Relaxed surfaces of Ti2BiN (Pmmn)

Miller indices refer to the conventional cell with roughly a = 3.1 Å, b = 4.1 Å, c = 10.3 Å. A slab's termination, or an adsorbate's site, needn't be the most stable one. Unless it was free, the lattice is the bulk crystal's, which may come from another functional.

A (001) slab with H added as an adsorbate (Bi4HN4Ti8), relaxed in RPBE with the first 8 atoms held:
17
Lattice="3.0963 4.1301 0 -3.0963 4.1301 0 0 0 22.3956" pbc="T T F"
Bi 0.774 1.033 6.075
Bi 0.774 5.163 6.075
Ti -0.774 3.098 7.723
Ti 2.322 3.098 7.723
N -2.322 3.098 9.142
N 0.774 3.098 9.142
Ti 0.774 1.033 9.302
Ti 0.774 5.163 9.302
Ti -0.774 3.098 10.597
Ti 2.322 3.098 10.597
N -0.76 5.163 10.743
N 2.308 5.163 10.743
Ti 0.774 1.033 12.173
Ti 0.774 5.162 12.195
Bi -0.774 3.097 13.806
Bi 2.322 3.097 13.806
H 0.774 1.032 13.953

A (001) slab with H added as an adsorbate (Bi4HN4Ti8), relaxed in RPBE with the first 8 atoms held:
17
Lattice="3.0963 4.1301 0 -3.0963 4.1301 0 0 0 22.3956" pbc="T T F"
Bi 0.774 1.033 6.075
Bi 0.774 5.163 6.075
Ti -0.774 3.098 7.723
Ti 2.322 3.098 7.723
N -2.322 3.098 9.142
N 0.774 3.098 9.142
Ti 0.774 1.033 9.302
Ti 0.774 5.163 9.302
Ti -0.774 3.117 10.579
Ti -0.774 7.208 10.579
N -0.774 1.032 10.749
N -0.774 5.162 10.758
Ti 0.719 1.028 12.199
Ti 0.829 5.158 12.199
H 2.322 5.16 13.351
Bi -0.774 3.335 14.008
Bi -0.774 6.984 14.006
